Relaxed structures: Fm-3m MnSe(100) on Cmc21 Rb2S3(010)

2 cells of MnSe(100) on 1 of Rb2S3(010), with [01-1] along [100]; the film is strained by +0.0% and −2.2% in the plane and +0.8% along its normal. The learned potential PET-MAD placed the film on the substrate, for up to three pairs of terminations. DFT then relaxed up to 6 Å on each side of the interface, with the rest of the substrate held and the rest of the film rigid, and the same atoms of each slab alone.

The interface (36 Mn, 16 Rb, 24 S and 36 Se atoms), relaxed in r2SCAN+rVV10:
112
Lattice="7.4633 0 0 0 7.6384 0 0 0 57.6" pbc="T T F"
Rb 7.455 7.507 6.932
Rb 3.727 2.301 7.114
S 2.06 5.098 7.654
S 5.407 5.086 7.662
S 3.736 6.262 8.086
S 7.461 2.425 9.035
S 1.684 1.263 9.482
S 5.772 1.266 9.481
Rb 0.003 5.9 10.141
Rb 3.728 3.905 10.449
Rb 3.732 0.02 11.942
Rb 0 2.132 12.286
S 1.67 5.072 12.882
S 5.793 5.072 12.882
S 0 6.236 13.335
S 3.732 2.417 14.251
S 2.062 1.253 14.705
S 5.402 1.253 14.705
Rb 3.732 5.951 15.301
Rb 0 3.839 15.644
Rb 0 0.02 17.127
Rb 3.732 2.132 17.47
S 2.062 5.072 18.066
S 5.402 5.072 18.066
S 3.732 6.236 18.519
S 0 2.417 19.435
S 1.67 1.253 19.889
S 5.793 1.253 19.889
Rb 0 5.951 20.485
Rb 3.732 3.839 20.828
Rb 3.737 0.088 22.438
Rb 0.003 1.999 22.77
S 1.698 5.107 23.139
S 5.79 5.106 23.144
S 0.013 6.247 23.636
S 3.757 2.235 25.01
S 2.058 1.178 25.622
S 5.454 1.178 25.626
Rb 0.025 3.922 25.743
Rb 3.753 5.76 25.7
Mn 1.957 1.235 28.268
Mn 5.599 1.233 28.269
Se 0.043 6.837 28.332
Se 3.772 3.285 28.505
Se 3.771 6.98 28.72
Se 0.038 3.066 28.759
Mn 1.895 5.067 28.968
Mn 5.695 5.064 28.969
Mn 3.748 3.099 31.272
Mn 0.019 7.012 31.311
Se 1.893 1.218 31.356
Se 5.621 1.228 31.355
Mn 0.03 3.078 31.425
Mn 3.761 7.008 31.404
Se 1.887 5.056 31.477
Se 5.638 5.058 31.476
Mn 1.9 1.232 34.123
Mn 5.632 1.232 34.123
Se 0.035 3.142 34.123
Se 3.766 3.142 34.123
Mn 1.9 5.052 34.123
Mn 5.632 5.052 34.123
Se 0.035 6.961 34.123
Se 3.766 6.961 34.123
Se 1.896 1.232 36.844
Se 5.627 1.232 36.844
Mn 0.03 3.142 36.844
Mn 3.762 3.142 36.844
Se 1.896 5.052 36.844
Se 5.627 5.052 36.844
Mn 0.03 6.961 36.844
Mn 3.762 6.961 36.844
Mn 1.891 1.232 39.564
Mn 5.623 1.232 39.564
Se 0.025 3.142 39.564
Se 3.757 3.142 39.564
Mn 1.891 5.052 39.564
Mn 5.623 5.052 39.564
Se 0.025 6.961 39.564
Se 3.757 6.961 39.564
Se 1.887 1.232 42.285
Se 5.618 1.232 42.285
Mn 0.021 3.142 42.285
Mn 3.753 3.142 42.285
Se 1.887 5.052 42.285
Se 5.618 5.052 42.285
Mn 0.021 6.961 42.285
Mn 3.753 6.961 42.285
Mn 1.882 1.232 45.005
Mn 5.614 1.232 45.005
Se 0.017 3.142 45.005
Se 3.748 3.142 45.005
Mn 1.882 5.052 45.005
Mn 5.614 5.052 45.005
Se 0.017 6.961 45.005
Se 3.748 6.961 45.005
Se 1.884 1.229 47.721
Se 5.616 1.229 47.722
Se 1.884 5.049 47.721
Se 5.616 5.049 47.722
Mn 0.018 3.142 47.842
Mn 3.751 3.142 47.842
Mn 0.018 6.961 47.842
Mn 3.751 6.961 47.842
Mn 1.878 1.231 50.375
Mn 5.609 1.231 50.377
Mn 1.878 5.05 50.375
Mn 5.609 5.05 50.377
Se 0.014 3.138 50.604
Se 3.743 3.138 50.604
Se 0.014 6.957 50.604
Se 3.743 6.957 50.604

The slab of Cmc21 Rb2S3(010) alone (16 Rb and 24 S atoms), relaxed in r2SCAN+rVV10:
40
Lattice="7.4633 0 0 0 7.6384 0 0 0 32" pbc="T T F"
Rb 7.455 7.507 6.549
Rb 3.727 2.301 6.731
S 2.06 5.098 7.271
S 5.407 5.086 7.279
S 3.736 6.262 7.704
S 7.461 2.425 8.653
S 1.684 1.263 9.1
S 5.772 1.266 9.098
Rb 0.003 5.9 9.758
Rb 3.728 3.905 10.066
Rb 3.732 0.02 11.56
Rb 0 2.132 11.903
S 1.67 5.072 12.499
S 5.793 5.072 12.499
S 0 6.236 12.953
S 3.732 2.417 13.869
S 2.062 1.253 14.322
S 5.402 1.253 14.322
Rb 3.732 5.951 14.918
Rb 0 3.839 15.261
Rb 0 0.02 16.744
Rb 3.732 2.132 17.087
S 2.062 5.072 17.683
S 5.402 5.072 17.683
S 3.732 6.236 18.137
S 0 2.417 19.053
S 1.67 1.253 19.506
S 5.793 1.253 19.506
Rb 0 5.951 20.102
Rb 3.732 3.839 20.446
Rb 3.733 0.094 21.956
Rb 0.001 2.085 22.255
S 1.687 5.086 22.892
S 5.782 5.084 22.895
S 0.003 6.263 23.326
S 3.739 2.447 24.306
S 2.064 1.264 24.719
S 5.411 1.262 24.724
Rb 3.736 6.128 25.275
Rb 0.007 3.693 25.429

The strained slab of Fm-3m MnSe(100) alone (36 Mn and 36 Se atoms), relaxed in r2SCAN+rVV10:
72
Lattice="7.4633 0 0 0 7.6384 0 0 0 35.84" pbc="T T F"
Se 0.048 3.143 6.907
Se 3.779 3.143 6.906
Se 0.048 6.962 6.906
Se 3.779 6.962 6.907
Mn 1.935 1.233 7.175
Mn 5.668 1.233 7.176
Mn 1.936 5.053 7.176
Mn 5.667 5.053 7.176
Mn 0.006 3.145 9.632
Mn 3.738 3.145 9.631
Mn 0.006 6.964 9.631
Mn 3.738 6.964 9.632
Se 1.885 1.235 9.776
Se 5.616 1.235 9.777
Se 1.885 5.054 9.777
Se 5.616 5.054 9.776
Mn 1.907 1.236 12.482
Mn 5.638 1.236 12.482
Se 0.041 3.145 12.482
Se 3.773 3.145 12.482
Mn 1.907 5.055 12.482
Mn 5.638 5.055 12.482
Se 0.041 6.965 12.482
Se 3.773 6.965 12.482
Se 1.902 1.236 15.202
Se 5.634 1.236 15.202
Mn 0.036 3.145 15.202
Mn 3.768 3.145 15.202
Se 1.902 5.055 15.202
Se 5.634 5.055 15.202
Mn 0.036 6.965 15.202
Mn 3.768 6.965 15.202
Mn 1.898 1.236 17.922
Mn 5.629 1.236 17.922
Se 0.032 3.145 17.922
Se 3.763 3.145 17.922
Mn 1.898 5.055 17.922
Mn 5.629 5.055 17.922
Se 0.032 6.965 17.922
Se 3.763 6.965 17.922
Se 1.893 1.236 20.643
Se 5.625 1.236 20.643
Mn 0.027 3.145 20.643
Mn 3.759 3.145 20.643
Se 1.893 5.055 20.643
Se 5.625 5.055 20.643
Mn 0.027 6.965 20.643
Mn 3.759 6.965 20.643
Mn 1.889 1.236 23.363
Mn 5.62 1.236 23.363
Se 0.023 3.145 23.363
Se 3.755 3.145 23.363
Mn 1.889 5.055 23.363
Mn 5.62 5.055 23.363
Se 0.023 6.965 23.363
Se 3.755 6.965 23.363
Se 1.891 1.233 26.079
Se 5.622 1.233 26.08
Se 1.891 5.052 26.079
Se 5.622 5.052 26.08
Mn 0.025 3.145 26.201
Mn 3.757 3.145 26.2
Mn 0.025 6.964 26.201
Mn 3.757 6.964 26.2
Mn 1.884 1.234 28.733
Mn 5.616 1.234 28.735
Mn 1.884 5.053 28.733
Mn 5.616 5.054 28.735
Se 0.02 3.141 28.962
Se 3.75 3.141 28.962
Se 0.02 6.96 28.962
Se 3.75 6.96 28.962

The interface (36 Mn, 16 Rb, 24 S and 36 Se atoms), relaxed in r2SCAN+rVV10:
112
Lattice="7.4633 0 0 0 7.6384 0 0 0 57.6" pbc="T T F"
S 0.025 2.204 6.611
S 5.763 1.18 7.147
S 1.715 1.127 7.172
Rb 7.451 5.984 7.454
Rb 3.713 3.546 8.098
Rb 3.741 7.635 9.558
Rb 0.004 2.088 9.816
S 5.776 5.039 10.29
S 1.682 5.051 10.291
S 7.455 6.196 10.745
S 3.732 2.417 11.762
S 2.062 1.253 12.215
S 5.402 1.253 12.215
Rb 3.732 5.951 12.811
Rb 0 3.839 13.155
Rb 0 0.02 14.637
Rb 3.732 2.132 14.981
S 2.062 5.072 15.577
S 5.402 5.072 15.577
S 3.732 6.236 16.03
S 0 2.417 16.946
S 1.67 1.253 17.399
S 5.793 1.253 17.399
Rb 0 5.951 17.996
Rb 3.732 3.839 18.339
Rb 3.732 0.02 19.822
Rb 0 2.132 20.165
S 1.67 5.072 20.761
S 5.793 5.072 20.761
S 0 6.251 21.204
S 3.731 2.387 22.322
S 2.028 1.265 22.799
S 5.434 1.263 22.798
Rb 3.733 5.905 22.994
Rb 7.461 3.959 23.59
Rb 0.007 0.201 25.641
Rb 3.737 2.306 25.682
S 3.722 6.405 25.928
S 2.037 5.22 26.159
S 5.416 5.232 26.157
Se 0.007 3.017 28.468
Mn 1.876 5.045 28.754
Mn 5.612 5.054 28.756
Se 0.01 6.985 28.942
Se 3.739 3.102 28.961
Se 3.737 7.038 29.108
Mn 5.655 1.248 29.249
Mn 1.864 1.256 29.243
Se 5.612 5.019 31.65
Mn 7.45 6.922 31.645
Mn 3.718 3.166 31.652
Se 1.832 5.024 31.657
Mn 3.719 6.919 31.699
Se 1.83 1.252 31.795
Se 5.62 1.255 31.793
Mn 7.454 3.17 31.78
Mn 1.863 1.229 34.445
Mn 5.595 1.229 34.445
Se 3.729 3.139 34.445
Se 7.46 3.139 34.445
Mn 1.863 5.048 34.445
Mn 5.595 5.048 34.445
Se 3.729 6.958 34.445
Se 7.46 6.958 34.445
Se 1.859 1.229 37.165
Se 5.59 1.229 37.165
Mn 3.724 3.139 37.165
Mn 7.456 3.139 37.165
Se 1.859 5.048 37.165
Se 5.59 5.048 37.165
Mn 3.724 6.958 37.165
Mn 7.456 6.958 37.165
Mn 1.854 1.229 39.886
Mn 5.586 1.229 39.886
Se 3.72 3.139 39.886
Se 7.452 3.139 39.886
Mn 1.854 5.048 39.886
Mn 5.586 5.048 39.886
Se 3.72 6.958 39.886
Se 7.452 6.958 39.886
Se 1.85 1.229 42.606
Se 5.581 1.229 42.606
Mn 3.715 3.139 42.606
Mn 7.447 3.139 42.606
Se 1.85 5.048 42.606
Se 5.581 5.048 42.606
Mn 3.715 6.958 42.606
Mn 7.447 6.958 42.606
Mn 1.845 1.229 45.326
Mn 5.577 1.229 45.326
Se 3.711 3.139 45.326
Se 7.442 3.139 45.326
Mn 1.845 5.048 45.326
Mn 5.577 5.048 45.326
Se 3.711 6.958 45.326
Se 7.442 6.958 45.326
Se 1.847 1.226 48.042
Se 5.578 1.226 48.043
Se 1.847 5.045 48.042
Se 5.578 5.045 48.043
Mn 3.713 3.138 48.163
Mn 7.444 3.138 48.164
Mn 3.713 6.957 48.163
Mn 7.444 6.957 48.164
Mn 1.84 1.227 50.697
Mn 5.572 1.228 50.698
Mn 1.84 5.046 50.697
Mn 5.572 5.047 50.698
Se 3.706 3.134 50.925
Se 7.44 3.134 50.926
Se 3.706 6.954 50.925
Se 7.44 6.954 50.926

The slab of Cmc21 Rb2S3(010) alone (16 Rb and 24 S atoms), relaxed in r2SCAN+rVV10:
40
Lattice="7.4633 0 0 0 7.6384 0 0 0 33.6" pbc="T T F"
S 0.025 2.204 6.926
S 1.715 1.127 7.488
S 5.763 1.18 7.463
Rb 7.451 5.984 7.77
Rb 3.713 3.546 8.414
Rb 3.741 7.635 9.874
Rb 0.004 2.088 10.132
S 5.776 5.039 10.606
S 1.682 5.051 10.606
S 7.455 6.196 11.061
S 3.732 2.417 12.078
S 2.062 1.253 12.531
S 5.402 1.253 12.531
Rb 3.732 5.951 13.127
Rb 0 3.839 13.471
Rb 0 0.02 14.953
Rb 3.732 2.132 15.296
S 2.062 5.072 15.893
S 5.402 5.072 15.893
S 3.732 6.236 16.346
S 0 2.417 17.262
S 1.67 1.253 17.715
S 5.793 1.253 17.715
Rb 0 5.951 18.311
Rb 3.732 3.839 18.655
Rb 3.732 0.02 20.137
Rb 0 2.132 20.481
S 1.67 5.072 21.077
S 5.793 5.072 21.077
S 0 6.246 21.524
S 3.73 2.392 22.547
S 2.051 1.228 22.991
S 5.413 1.233 22.992
Rb 3.734 5.937 23.489
Rb 0.008 3.823 23.748
Rb 7.458 7.386 25.233
Rb 3.729 2.177 25.877
S 2.02 4.975 26.081
S 5.457 4.955 26.065
S 3.748 5.978 26.694
